Relaxed crystal structures

LiMg4S4Cl (I4/mmm), relaxed in r2SCAN+rVV10:
{"group": "I4/mmm", "cell": {"a": 3.647, "c": 25.952}, "sites": [["Li", "2a", 0, 0, 0], ["Cl", "2b", 0, 0, 0.5], ["S", "4e", 0, 0, 0.0989], ["Mg", "4e", 0, 0, 0.1989], ["S", "4e", 0, 0, 0.2995], ["Mg", "4e", 0, 0, 0.3979]]}

Mg6Cd2S7Cl2 (Immm), relaxed in r2SCAN+rVV10:
{"group": "Immm", "cell": {"a": 11.175, "b": 3.692, "c": 15.696}, "sites": [["Mg", "4e", 0.3362, 0, 0], ["Mg", "8m", 0.3404, 0, 0.3306], ["Cd", "4i", 0, 0, 0.3298], ["Cl", "4f", 0.1769, 0.5, 0], ["S", "4i", 0, 0, 0.1659], ["S", "2c", 0.5, 0.5, 0], ["S", "8m", 0.3205, 0, 0.1628]]}

Cd4SiS4Cl4 (F-43m), relaxed in r2SCAN+rVV10:
{"group": "F-43m", "cell": {"a": 10.49}, "sites": [["Si", "4a", 0, 0, 0], ["Cd", "16e", 0.6238, 0.6238, 0.6238], ["S", "16e", 0.8805, 0.8805, 0.8805], ["Cl", "16e", 0.3747, 0.3747, 0.3747]]}

InSCl (F-43m), relaxed in r2SCAN+rVV10:
{"group": "F-43m", "cell": {"a": 10.618}, "sites": [["In", "16e", 0.6362, 0.6362, 0.6362], ["S", "16e", 0.8755, 0.8755, 0.8755], ["Cl", "16e", 0.3839, 0.3839, 0.3839]]}

LiIn2S3Cl (P4332), relaxed in r2SCAN+rVV10:
{"group": "P4_332", "cell": {"a": 10.75}, "sites": [["Li", "8c", -0.0028, -0.0028, -0.0028], ["In", "4b", 0.625, 0.625, 0.625], ["In", "12d", 0.125, 0.357, 0.893], ["Cl", "8c", 0.3803, 0.3803, 0.3803], ["S", "24e", 0.1255, 0.1201, 0.3883]]}

Cd3S2Cl2 (I213), relaxed in r2SCAN+rVV10:
{"group": "I2_13", "cell": {"a": 8.729}, "sites": [["Cd", "12b", 0.3327, 0, 0.25], ["S", "8a", 0.2749, 0.2749, 0.2749], ["Cl", "8a", 0.0239, 0.0239, 0.0239]]}

Cd3S2Cl2 (I213), relaxed in r2SCAN:
{"group": "I2_13", "cell": {"a": 8.866}, "sites": [["Cd", "12b", 0.3318, 0, 0.25], ["S", "8a", 0.2693, 0.2693, 0.2693], ["Cl", "8a", 0.0163, 0.0163, 0.0163]]}

Cd3S2BrCl (P213), relaxed in r2SCAN+rVV10:
{"group": "P2_13", "cell": {"a": 8.923}, "sites": [["Cd", "12b", 0.325, 0.0013, 0.2597], ["S", "4a", 0.271, 0.271, 0.271], ["S", "4a", 0.7666, 0.7666, 0.7666], ["Cl", "4a", 0.0176, 0.0176, 0.0176], ["Br", "4a", 0.5153, 0.5153, 0.5153]]}

Mg8Se2S5Cl2 (Immm), relaxed in r2SCAN+rVV10:
{"group": "Immm", "cell": {"a": 11.157, "b": 3.705, "c": 15.613}, "sites": [["Mg", "4e", 0.3391, 0, 0], ["Mg", "8m", 0.3326, 0, 0.331], ["Mg", "4i", 0, 0, 0.3318], ["Cl", "4f", 0.1828, 0.5, 0], ["Se", "4i", 0, 0, 0.1637], ["S", "2c", 0.5, 0.5, 0], ["S", "8m", 0.3313, 0, 0.1635]]}
